Relaxed structures from a DFT study of these cases:
- (1-ethyl-1,4-cyclohexadiene)(ethylbenzene)ruthenium adsorbed on a full inhibitor layer of 3-hexyne (bound by hexyne → C6H9* + ½ H2; 3.2 per nm²) on bare Ru(0001)
- the reaction Ru(PhEt)(Et-chd) → Ru(PhEt)* + Et-chd* (Ru(PhEt)(Et-chd) = (1-ethyl-1,4-cyclohexadiene)(ethylbenzene)ruthenium) at a full inhibitor layer of 3-hexyne (bound by hexyne → C6H9* + ½ H2; 3.2 per nm²) on bare Ru(0001)
- (1-ethyl-1,4-cyclohexadiene)(ethylbenzene)ruthenium adsorbed on a full inhibitor layer of 3-hexyne (bound by hexyne → C6H9* + ½ H2; 3.2 per nm²), less one molecule per cell, on bare Ru(0001)
- the reaction Ru(PhEt)(Et-chd) → Ru(PhEt)* + Et-chd* (Ru(PhEt)(Et-chd) = (1-ethyl-1,4-cyclohexadiene)(ethylbenzene)ruthenium) at a full inhibitor layer of 3-hexyne (bound by hexyne → C6H9* + ½ H2; 3.2 per nm²), less one molecule per cell, on bare Ru(0001)

They can include metastable forms and reference structures, such as a clean host or a free molecule. Learned potentials proposed many of the starting structures, and made any amorphous part.

A slab (C46H67Ru101), relaxed in r2SCAN+rVV10 with the first 50 atoms held:
214
Lattice="13.485 0 0 -6.7425 11.6784 0 0 0 30" pbc="T T F"
Ru 0 1.557 6
Ru 2.697 1.557 6
Ru 5.394 1.557 6
Ru 8.091 1.557 6
Ru 10.788 1.557 6
Ru -1.349 3.893 6
Ru 1.348 3.893 6
Ru 4.045 3.893 6
Ru 6.742 3.893 6
Ru 9.439 3.893 6
Ru -2.697 6.229 6
Ru 0 6.229 6
Ru 2.697 6.229 6
Ru 5.394 6.229 6
Ru 8.091 6.229 6
Ru -4.046 8.564 6
Ru -1.349 8.564 6
Ru 1.348 8.564 6
Ru 4.045 8.564 6
Ru 6.742 8.564 6
Ru -5.394 10.9 6
Ru -2.697 10.9 6
Ru 0 10.9 6
Ru 2.697 10.9 6
Ru 5.394 10.9 6
Ru 1.348 0.779 8.126
Ru 4.045 0.779 8.126
Ru 6.742 0.779 8.126
Ru 9.439 0.779 8.126
Ru 12.136 0.779 8.126
Ru 0 3.114 8.126
Ru 2.697 3.114 8.126
Ru 5.394 3.114 8.126
Ru 8.091 3.114 8.126
Ru 10.788 3.114 8.126
Ru -1.349 5.45 8.126
Ru 1.348 5.45 8.126
Ru 4.045 5.45 8.126
Ru 6.742 5.45 8.126
Ru 9.439 5.45 8.126
Ru -2.697 7.786 8.126
Ru 0 7.786 8.126
Ru 2.697 7.786 8.126
Ru 5.394 7.786 8.126
Ru 8.091 7.786 8.126
Ru -4.046 10.121 8.126
Ru -1.349 10.121 8.126
Ru 1.348 10.121 8.126
Ru 4.045 10.121 8.126
Ru 6.742 10.121 8.126
Ru -0.01 1.55 10.24
Ru 10.79 1.559 10.232
Ru -1.353 3.888 10.236
Ru 1.341 3.901 10.203
Ru 4.044 3.877 10.226
Ru 9.437 3.908 10.23
Ru 0.001 6.239 10.247
Ru 2.701 6.209 10.238
Ru -4.044 8.557 10.212
Ru -1.339 8.57 10.236
Ru 1.358 8.568 10.238
Ru 4.041 8.56 10.234
Ru -5.39 10.883 10.25
Ru -2.701 10.896 10.246
Ru 0.012 10.904 10.233
Ru 2.697 10.918 10.249
Ru 5.396 10.896 10.243
Ru 2.701 1.569 10.252
Ru 5.408 1.572 10.253
Ru 8.094 1.56 10.251
Ru 6.729 3.877 10.257
Ru -2.694 6.241 10.261
Ru 5.385 6.209 10.268
Ru 8.098 6.238 10.269
Ru 6.741 8.573 10.251
Ru 1.365 0.755 12.274
Ru 4.008 0.75 12.277
Ru 2.69 3.075 12.326
Ru 8.071 3.13 12.336
Ru 10.741 3.197 12.338
Ru 1.327 5.442 12.268
Ru -1.309 5.467 12.286
Ru 6.752 5.483 12.298
Ru 2.671 7.723 12.344
Ru -2.614 7.757 12.348
Ru 0.003 7.779 12.348
Ru 5.44 7.778 12.287
Ru -1.341 10.126 12.262
Ru 6.726 10.153 12.289
Ru 6.78 0.726 12.387
Ru 12.147 0.73 12.386
Ru 9.474 0.823 12.355
Ru 0.03 3.141 12.366
Ru 4.045 5.508 12.388
Ru 9.471 5.513 12.363
Ru 8.009 7.754 12.383
Ru -4.032 10.141 12.356
Ru 1.315 10.137 12.351
Ru 4.063 10.112 12.391
Ru 5.414 3.108 12.718
C -1.323 2.311 13.784
C -4.063 8.507 13.776
C 2.668 9.198 13.806
C 10.878 1.732 13.871
C -3.966 7.098 13.918
C 1.371 8.631 13.902
C 4.239 4.197 14.038
C 6.455 1.957 14.082
C 3.575 2.981 14.115
C 7.125 3.166 14.145
C -0.307 3.003 14.509
C -4.023 9.765 14.486
C 3.724 9.822 14.538
H 5.274 0.259 14.57
C 6.273 0.689 14.634
C 4.324 5.489 14.589
H -1.436 4.818 14.787
H 5.319 5.895 14.764
H 5.08 8.152 14.826
H 7.35 9.869 14.801
H -1.251 7.924 14.851
H 2.767 1.256 15.046
H 0.456 2.368 14.956
H -3.065 9.998 14.953
H 3.436 10.755 15.012
H 7.252 5.058 15.113
H 9.426 0.838 15.16
C 10.283 1.505 15.242
H 9.614 5.382 15.196
C 3.346 2.138 15.341
C -0.66 4.237 15.302
H 2.309 5.516 15.305
C 9.651 6.469 15.291
C 0.825 8.317 15.289
H -0.921 9.604 15.258
C -5.218 10.256 15.26
H -5.288 11.349 15.253
C 7.319 3.999 15.377
H 0.204 4.893 15.436
H 3.146 7.06 15.444
C 4.713 9.038 15.359
C 3.268 5.985 15.532
H 1.018 7.261 15.486
C -0.655 8.572 15.5
H 1.002 11.011 15.489
H 9.878 2.465 15.583
H 5.579 9.654 15.597
H 4.302 1.761 15.719
H 8.362 3.859 15.685
H -2.83 6.701 15.664
C 7.104 0.167 15.781
H 11.884 0.168 15.8
H 7.619 7.018 15.835
H 1.411 8.882 16.026
H 1.783 3.447 16.118
H 7.738 0.953 16.191
C 11.288 0.962 16.256
H 5.364 3.858 16.309
H -1.048 3.985 16.3
C 8.611 6.963 16.295
H 4.276 8.707 16.311
H -5.194 9.936 16.311
C 2.636 2.876 16.478
H -0.926 8.381 16.541
H 11.98 1.74 16.585
C 6.409 3.686 16.561
H 3.525 5.763 16.576
H -0.293 11.492 16.583
H 8.858 7.958 16.662
H 6.511 2.648 16.881
H 3.309 3.566 16.986
H 10.781 0.558 17.136
H -2.964 9.521 17.093
H 2.276 2.159 17.218
H 8.556 6.293 17.158
H 6.662 4.326 17.41
H 6.367 10.883 17.452
H 2.898 0.104 17.613
H 6.635 8.42 17.816
C -2.713 9.887 18.089
H -1.616 10.017 18.124
C 6.506 10.487 18.449
C -3.507 11.132 18.415
C 6.674 9.109 18.651
H 4.584 2.213 18.88
H -3.423 7.913 18.942
C -3.274 8.968 19.152
H -0.19 0.763 19.378
H 2.182 1.733 19.43
C 6.615 11.373 19.546
Ru -5.027 10.141 19.581
C -3.452 11.613 19.75
C 4.221 2.256 19.91
C 6.908 8.627 19.972
C 2.985 1.368 20.079
H 4.001 3.299 20.149
H 7.08 7.568 20.129
C -3.215 9.44 20.488
H -1.504 10.85 20.502
H 5.033 1.925 20.561
C -2.589 10.801 20.702
C 6.775 10.88 20.874
H 2.617 1.443 21.108
C 6.9 9.493 21.102
H -3.318 8.75 21.32
H -2.749 11.143 21.728
H -6.672 11.577 21.7
H 7.668 7.992 22.375
C 7.085 8.912 22.478
H 6.103 8.603 22.856
H -4.785 10.211 23.092
C 7.756 9.833 23.488
H 7.129 10.689 23.738
H 7.96 9.297 24.415

A slab (C46H67Ru101), relaxed in r2SCAN+rVV10 with the first 50 atoms held:
214
Lattice="13.485 0 0 -6.7425 11.6784 0 0 0 30" pbc="T T F"
Ru 0 1.557 6
Ru 2.697 1.557 6
Ru 5.394 1.557 6
Ru 8.091 1.557 6
Ru 10.788 1.557 6
Ru -1.349 3.893 6
Ru 1.348 3.893 6
Ru 4.045 3.893 6
Ru 6.742 3.893 6
Ru 9.439 3.893 6
Ru -2.697 6.229 6
Ru 0 6.229 6
Ru 2.697 6.229 6
Ru 5.394 6.229 6
Ru 8.091 6.229 6
Ru -4.046 8.564 6
Ru -1.349 8.564 6
Ru 1.348 8.564 6
Ru 4.045 8.564 6
Ru 6.742 8.564 6
Ru -5.394 10.9 6
Ru -2.697 10.9 6
Ru 0 10.9 6
Ru 2.697 10.9 6
Ru 5.394 10.9 6
Ru 1.348 0.779 8.126
Ru 4.045 0.779 8.126
Ru 6.742 0.779 8.126
Ru 9.439 0.779 8.126
Ru 12.136 0.779 8.126
Ru 0 3.114 8.126
Ru 2.697 3.114 8.126
Ru 5.394 3.114 8.126
Ru 8.091 3.114 8.126
Ru 10.788 3.114 8.126
Ru -1.349 5.45 8.126
Ru 1.348 5.45 8.126
Ru 4.045 5.45 8.126
Ru 6.742 5.45 8.126
Ru 9.439 5.45 8.126
Ru -2.697 7.786 8.126
Ru 0 7.786 8.126
Ru 2.697 7.786 8.126
Ru 5.394 7.786 8.126
Ru 8.091 7.786 8.126
Ru -4.046 10.121 8.126
Ru -1.349 10.121 8.126
Ru 1.348 10.121 8.126
Ru 4.045 10.121 8.126
Ru 6.742 10.121 8.126
Ru -0.01 1.55 10.24
Ru 8.094 1.559 10.248
Ru 10.79 1.559 10.233
Ru -1.352 3.888 10.236
Ru 1.341 3.901 10.203
Ru 4.044 3.877 10.227
Ru 9.438 3.907 10.23
Ru 0.001 6.239 10.247
Ru 2.7 6.21 10.238
Ru -4.044 8.558 10.212
Ru -1.339 8.57 10.237
Ru 1.358 8.567 10.238
Ru 4.04 8.56 10.235
Ru -2.701 10.896 10.247
Ru 0.011 10.905 10.232
Ru 2.697 10.918 10.248
Ru 5.396 10.895 10.244
Ru 2.702 1.568 10.252
Ru 5.407 1.573 10.252
Ru 6.729 3.878 10.256
Ru -2.693 6.241 10.26
Ru 5.386 6.209 10.268
Ru 8.098 6.237 10.268
Ru 6.741 8.573 10.251
Ru -5.389 10.882 10.251
Ru 1.365 0.755 12.275
Ru 4.008 0.751 12.278
Ru 2.69 3.076 12.325
Ru 8.071 3.128 12.333
Ru 10.744 3.195 12.339
Ru 1.326 5.442 12.268
Ru -1.309 5.467 12.287
Ru 6.751 5.484 12.297
Ru 2.667 7.725 12.348
Ru -2.614 7.755 12.347
Ru 0.002 7.779 12.35
Ru 5.441 7.778 12.287
Ru -1.341 10.125 12.263
Ru 1.313 10.139 12.349
Ru 6.726 10.152 12.29
Ru 6.775 0.728 12.383
Ru 12.145 0.73 12.385
Ru 9.475 0.826 12.354
Ru 0.031 3.141 12.366
Ru 4.044 5.513 12.385
Ru 9.472 5.512 12.36
Ru 8.008 7.753 12.382
Ru -4.031 10.141 12.36
Ru 4.062 10.111 12.392
Ru 5.413 3.114 12.72
C -1.315 2.306 13.788
C -4.07 8.501 13.774
C 2.658 9.201 13.809
C 10.884 1.735 13.877
C -3.964 7.092 13.912
C 1.356 8.641 13.904
C 4.244 4.215 14.041
C 6.457 1.956 14.079
C 3.567 3.006 14.117
C 7.131 3.163 14.141
C -0.294 2.996 14.51
C -4.03 9.754 14.492
C 3.713 9.831 14.54
H 5.276 0.261 14.578
C 6.279 0.687 14.627
C 4.318 5.508 14.591
H -1.426 4.805 14.808
H 5.308 5.927 14.764
H 7.335 9.863 14.776
H 0.472 2.359 14.95
H -1.303 7.981 14.909
H 5.081 8.172 14.851
H -3.083 9.974 14.986
H 3.426 10.77 15
H 2.769 1.282 15.057
H 7.259 5.055 15.1
H -0.923 9.683 15.112
H 9.423 0.862 15.174
H 9.629 5.371 15.181
C -5.236 10.244 15.247
C 10.288 1.518 15.25
C 3.36 2.16 15.341
C -0.642 4.224 15.312
H 2.302 5.5 15.309
C 9.65 6.458 15.281
C 0.789 8.366 15.294
H -5.302 11.337 15.254
C 7.33 3.997 15.369
H 0.222 4.882 15.439
H 3.1 7.069 15.411
C 4.695 9.054 15.377
H 1.09 11.061 15.41
C 3.249 6 15.524
H 0.947 7.308 15.517
C -0.687 8.681 15.479
H 9.893 2.484 15.585
H 5.549 9.679 15.635
C 7.132 0.149 15.75
H 4.327 1.776 15.683
H 8.375 3.86 15.672
H -2.838 6.702 15.667
H 11.869 0.161 15.834
H 7.602 6.966 15.814
H 1.385 8.93 16.023
H 7.707 0.947 16.221
H 1.77 3.367 16.228
C 11.287 0.976 16.27
H 5.381 3.868 16.309
H -1.018 3.967 16.314
C 8.594 6.931 16.275
H 4.242 8.715 16.319
H -5.227 9.912 16.293
C 2.699 2.877 16.518
H -0.967 8.629 16.536
H -0.246 11.374 16.515
H 11.991 1.749 16.579
C 6.426 3.687 16.557
H 3.513 5.808 16.572
H 8.818 7.936 16.629
H 3.375 0.009 16.911
H 6.521 2.648 16.876
H 3.357 3.639 16.936
H 8.552 6.268 17.142
H 10.778 0.603 17.162
H 2.482 2.154 17.307
H 6.687 4.324 17.406
H 6.785 11.012 17.465
H -3.528 9.295 17.649
H 6.806 8.706 17.87
C -3.009 11.395 17.892
H 0.427 1.68 18.196
C -3.109 10.045 18.312
H 4.557 1.649 18.387
H 5.767 0.364 18.51
C -6.474 11.212 18.504
C 4.698 0.6 18.658
C 0.491 0.876 18.918
C 6.647 8.747 18.952
H 5.568 8.61 19.099
H 7.125 6.654 19.182
H -1.145 9.607 19.239
C 7.012 10.128 19.428
H 8.481 7.747 19.507
C -2.227 9.622 19.463
Ru -4.472 11.246 19.474
C 7.404 7.61 19.626
H -2.502 8.623 19.816
C 4.187 0.338 20.057
C 0.827 1.138 20.252
C -2.652 10.664 20.482
H 1.046 2.148 20.576
H 7.186 7.549 20.693
H 4.188 1.133 20.797
C 7.374 10.401 20.761
C 0.958 0.053 21.157
H 7.437 9.602 21.488
H -0.775 9.211 21.902
C -2.661 10.293 21.938
H -3.277 9.4 22.088
H 1.276 0.24 22.175
H -0.619 10.911 22.342
C -1.246 10.025 22.457
H -3.12 11.098 22.52
H -1.255 9.748 23.513

A slab (C30H45Ru100), relaxed in r2SCAN+rVV10 with the first 50 atoms held:
175
Lattice="13.485 0 0 -6.7425 11.6784 0 0 0 25" pbc="T T F"
Ru 0 1.557 6
Ru 2.697 1.557 6
Ru 5.394 1.557 6
Ru 8.091 1.557 6
Ru 10.788 1.557 6
Ru -1.349 3.893 6
Ru 1.348 3.893 6
Ru 4.045 3.893 6
Ru 6.742 3.893 6
Ru 9.439 3.893 6
Ru -2.697 6.229 6
Ru 0 6.229 6
Ru 2.697 6.229 6
Ru 5.394 6.229 6
Ru 8.091 6.229 6
Ru -4.046 8.564 6
Ru -1.349 8.564 6
Ru 1.348 8.564 6
Ru 4.045 8.564 6
Ru 6.742 8.564 6
Ru -5.394 10.9 6
Ru -2.697 10.9 6
Ru 0 10.9 6
Ru 2.697 10.9 6
Ru 5.394 10.9 6
Ru 1.348 0.779 8.126
Ru 4.045 0.779 8.126
Ru 6.742 0.779 8.126
Ru 9.439 0.779 8.126
Ru 12.136 0.779 8.126
Ru 0 3.114 8.126
Ru 2.697 3.114 8.126
Ru 5.394 3.114 8.126
Ru 8.091 3.114 8.126
Ru 10.788 3.114 8.126
Ru -1.349 5.45 8.126
Ru 1.348 5.45 8.126
Ru 4.045 5.45 8.126
Ru 6.742 5.45 8.126
Ru 9.439 5.45 8.126
Ru -2.697 7.786 8.126
Ru 0 7.786 8.126
Ru 2.697 7.786 8.126
Ru 5.394 7.786 8.126
Ru 8.091 7.786 8.126
Ru -4.046 10.121 8.126
Ru -1.349 10.121 8.126
Ru 1.348 10.121 8.126
Ru 4.045 10.121 8.126
Ru 6.742 10.121 8.126
Ru -0.01 1.551 10.239
Ru 10.79 1.559 10.233
Ru -1.353 3.889 10.236
Ru 1.341 3.902 10.201
Ru 4.044 3.878 10.225
Ru 9.437 3.907 10.231
Ru 0.001 6.24 10.246
Ru 2.701 6.21 10.236
Ru -4.045 8.558 10.213
Ru -1.34 8.571 10.234
Ru 1.357 8.569 10.238
Ru 4.039 8.56 10.235
Ru -2.701 10.897 10.247
Ru 0.011 10.907 10.235
Ru 2.698 10.918 10.249
Ru 5.396 10.894 10.243
Ru 2.701 1.569 10.253
Ru 5.407 1.574 10.254
Ru 8.094 1.56 10.251
Ru 6.73 3.878 10.254
Ru -2.694 6.243 10.261
Ru 5.385 6.208 10.269
Ru 8.097 6.236 10.268
Ru 6.741 8.573 10.253
Ru -5.388 10.882 10.252
Ru 4.006 0.749 12.279
Ru 1.364 0.755 12.273
Ru 2.692 3.074 12.323
Ru 8.073 3.133 12.334
Ru 10.743 3.196 12.34
Ru 1.326 5.442 12.267
Ru -1.309 5.468 12.286
Ru 6.749 5.483 12.299
Ru 2.664 7.724 12.346
Ru -2.619 7.759 12.347
Ru 0 7.779 12.348
Ru 5.437 7.777 12.287
Ru -1.343 10.125 12.262
Ru 1.313 10.142 12.35
Ru 6.724 10.152 12.29
Ru 6.784 0.73 12.387
Ru 12.147 0.73 12.383
Ru 9.476 0.825 12.354
Ru 0.03 3.141 12.365
Ru 4.039 5.507 12.385
Ru 9.475 5.512 12.36
Ru 8.005 7.751 12.384
Ru -4.032 10.141 12.366
Ru 4.062 10.109 12.392
Ru 5.412 3.111 12.718
C -1.311 2.302 13.787
C -4.091 8.501 13.783
C 2.661 9.193 13.808
C 10.889 1.73 13.873
C -3.951 7.096 13.917
C 1.352 8.648 13.901
C 4.219 4.187 14.038
C 6.471 1.983 14.08
C 3.57 2.963 14.113
C 7.129 3.199 14.139
C -0.291 2.99 14.51
C -4.064 9.756 14.5
C 3.722 9.808 14.54
H 5.32 0.269 14.574
C 6.311 0.717 14.64
C 4.274 5.482 14.587
H 7.294 9.899 14.732
H -1.423 4.797 14.806
H 5.258 5.905 14.779
H 5.086 8.141 14.817
H 0.476 2.354 14.946
H -1.323 8.063 14.893
H 2.789 1.22 15.035
H -3.123 9.979 15.003
H 3.445 10.744 15.014
H 9.444 0.814 15.148
H 7.256 5.099 15.098
H -0.889 9.749 15.112
C 10.29 1.494 15.24
H 9.619 5.37 15.179
H 2.24 5.478 15.248
C -5.283 10.248 15.238
C 3.367 2.102 15.33
C -0.643 4.216 15.314
C 9.701 6.453 15.279
C 0.778 8.377 15.288
H -5.328 11.34 15.266
C 7.32 4.04 15.367
H 0.22 4.872 15.449
H 3.056 7.031 15.425
C 4.697 9.009 15.364
C 3.187 5.957 15.507
H 0.902 7.313 15.503
C -0.688 8.737 15.471
H 1.055 11.066 15.512
H 9.862 2.447 15.574
H -2.753 6.639 15.602
H 4.336 1.727 15.673
H 8.361 3.898 15.68
H 5.547 9.624 15.652
C 7.147 0.219 15.792
H 11.883 0.157 15.85
H 7.722 7.066 15.942
H 1.391 8.917 16.022
H 7.772 1.016 16.192
H 1.787 3.33 16.21
C 11.287 0.97 16.271
H 5.363 3.899 16.287
H -1.025 3.955 16.312
C 8.737 6.977 16.34
H 4.233 8.64 16.289
H -5.323 9.885 16.274
C 2.69 2.801 16.511
C 6.406 3.732 16.548
H -0.972 8.68 16.526
H 11.979 1.751 16.584
H 3.417 5.726 16.555
H -0.245 11.545 16.6
H -4.444 7.964 16.685
H 6.51 2.697 16.876
H 3.357 3.524 16.979
H 10.768 0.598 17.157
H 8.712 6.308 17.204
H 2.416 2.061 17.267
H 6.652 4.38 17.392

A slab (C40H58Ru101), relaxed in r2SCAN+rVV10 with the first 50 atoms held:
199
Lattice="13.485 0 0 -6.7425 11.6784 0 0 0 30" pbc="T T F"
Ru 0 1.557 6
Ru 2.697 1.557 6
Ru 5.394 1.557 6
Ru 8.091 1.557 6
Ru 10.788 1.557 6
Ru -1.349 3.893 6
Ru 1.348 3.893 6
Ru 4.045 3.893 6
Ru 6.742 3.893 6
Ru 9.439 3.893 6
Ru -2.697 6.229 6
Ru 0 6.229 6
Ru 2.697 6.229 6
Ru 5.394 6.229 6
Ru 8.091 6.229 6
Ru -4.046 8.564 6
Ru -1.349 8.564 6
Ru 1.348 8.564 6
Ru 4.045 8.564 6
Ru 6.742 8.564 6
Ru -5.394 10.9 6
Ru -2.697 10.9 6
Ru 0 10.9 6
Ru 2.697 10.9 6
Ru 5.394 10.9 6
Ru 1.348 0.779 8.126
Ru 4.045 0.779 8.126
Ru 6.742 0.779 8.126
Ru 9.439 0.779 8.126
Ru 12.136 0.779 8.126
Ru 0 3.114 8.126
Ru 2.697 3.114 8.126
Ru 5.394 3.114 8.126
Ru 8.091 3.114 8.126
Ru 10.788 3.114 8.126
Ru -1.349 5.45 8.126
Ru 1.348 5.45 8.126
Ru 4.045 5.45 8.126
Ru 6.742 5.45 8.126
Ru 9.439 5.45 8.126
Ru -2.697 7.786 8.126
Ru 0 7.786 8.126
Ru 2.697 7.786 8.126
Ru 5.394 7.786 8.126
Ru 8.091 7.786 8.126
Ru -4.046 10.121 8.126
Ru -1.349 10.121 8.126
Ru 1.348 10.121 8.126
Ru 4.045 10.121 8.126
Ru 6.742 10.121 8.126
Ru 10.789 1.555 10.231
Ru -1.354 3.892 10.237
Ru 1.345 3.897 10.236
Ru 4.045 3.881 10.223
Ru 6.75 3.9 10.239
Ru 9.438 3.904 10.228
Ru 2.708 6.208 10.239
Ru -4.044 8.561 10.217
Ru 1.353 8.564 10.232
Ru 4.034 8.558 10.239
Ru 6.731 8.57 10.238
Ru -2.705 10.892 10.239
Ru -0.004 10.914 10.246
Ru 5.392 10.895 10.238
Ru -0.011 1.547 10.252
Ru 2.69 1.559 10.257
Ru 5.392 1.56 10.263
Ru 8.098 1.564 10.252
Ru -2.694 6.235 10.257
Ru -0.001 6.244 10.257
Ru 5.381 6.222 10.254
Ru 8.102 6.24 10.26
Ru -1.338 8.576 10.261
Ru -5.382 10.89 10.255
Ru 2.698 10.916 10.251
Ru 1.358 0.743 12.297
Ru 6.806 0.772 12.3
Ru 8.066 3.145 12.286
Ru 10.741 3.193 12.338
Ru -1.315 5.465 12.294
Ru 1.323 5.454 12.274
Ru 6.756 5.453 12.289
Ru 2.684 7.716 12.349
Ru 5.425 7.769 12.29
Ru 8.016 7.77 12.345
Ru 6.724 10.137 12.285
Ru -1.339 10.185 12.287
Ru 12.14 0.731 12.39
Ru 4.057 0.833 12.368
Ru 9.433 0.822 12.367
Ru 0.013 3.136 12.374
Ru 2.62 3.069 12.361
Ru 5.5 3.067 12.364
Ru 4.051 5.455 12.382
Ru 9.443 5.504 12.369
Ru -2.598 7.747 12.377
Ru -0.01 7.794 12.37
Ru -4.033 10.141 12.382
Ru 4.081 10.093 12.393
Ru 1.309 10.185 12.357
C 12.151 2.232 13.826
C 4.083 3.766 13.755
C -4.012 8.444 13.764
C 2.67 9.256 13.792
C 10.826 1.743 13.88
C 4.055 2.345 13.893
C 9.355 7.026 13.911
C 1.385 8.669 13.851
C -0.346 2.987 14.528
C 4.087 4.986 14.514
C -3.973 9.674 14.512
C 3.774 9.752 14.542
H -1.671 4.651 14.835
H 4.846 7.882 14.752
H 1.97 5.08 14.869
H 7.373 5.29 14.912
H -2.996 9.904 14.945
H 7.401 9.903 14.853
H 0.475 2.422 14.969
H 5.048 5.254 14.954
H 3.611 10.703 15.036
H 9.308 0.811 15.103
H -0.195 7.845 15.058
H 3.843 0.674 15.233
C 10.137 1.521 15.219
C 0.706 8.452 15.189
H -0.36 10.335 15.247
H 6.248 1.386 15.292
C 4.113 1.733 15.281
C -0.77 4.216 15.29
H 0.004 4.986 15.281
C 9.165 6.441 15.301
C 4.639 8.799 15.324
C 2.905 5.349 15.372
H 9.78 5.544 15.423
H 7.06 6.959 15.422
C -5.138 10.106 15.366
H 9.657 2.471 15.487
C 7.706 6.093 15.584
H 2.886 6.422 15.569
H 5.591 9.255 15.597
H -5.1 11.18 15.572
H 1.379 7.871 15.831
C 5.495 1.885 15.911
H 3.355 2.227 15.904
C 0.347 9.771 15.864
H 11.695 0.225 16.015
H 5.777 2.938 15.986
H -3.978 7.171 16.043
H 1.236 10.395 15.994
C 11.081 1.071 16.333
H -1.002 3.992 16.339
H 2.932 4.827 16.34
H -1.787 6.824 16.287
H 4.141 8.492 16.255
H -5.159 9.576 16.33
H 11.762 1.873 16.619
H 7.584 5.749 16.615
H -0.101 9.591 16.843
H 5.516 1.444 16.91
H 10.514 0.778 17.219
H 0.275 5.827 17.283
C -1.467 7.125 17.277
H -3.132 8.466 17.623
H 10.988 3.828 17.799
C -0.291 6.56 17.845
H 2.662 7.276 17.885
C -2.218 8.044 18.023
H 8.752 4.756 18.324
H -0.116 3.487 18.556
C 10.783 4.223 18.79
C 2.683 7.341 18.975
C 0.212 6.987 19.109
H 12.122 1.41 19.237
C 9.354 4.504 19.199
H 2.583 8.394 19.247
H 1.68 5.459 19.298
Ru -1.927 6.172 19.264
H 3.658 6.988 19.315
C -1.803 8.367 19.345
C -0.446 3.346 19.592
C 1.552 6.508 19.582
H 0.337 1.315 19.717
H 8.85 3.674 19.724
C -1.729 4.094 19.818
C -0.6 1.85 19.882
C -0.563 7.889 19.856
C 9.599 5.732 20.049
H -2.415 9.021 19.954
H 8.885 6.549 20.053
H 0.34 3.759 20.233
H 1.594 6.552 20.673
H -0.234 8.192 20.843
H -0.904 1.684 20.918
C -2.931 5.606 21.086
C -2.252 4.262 21.235
H 10.574 3.448 21.585
H -1.415 4.331 21.934
H -2.904 6.324 21.899
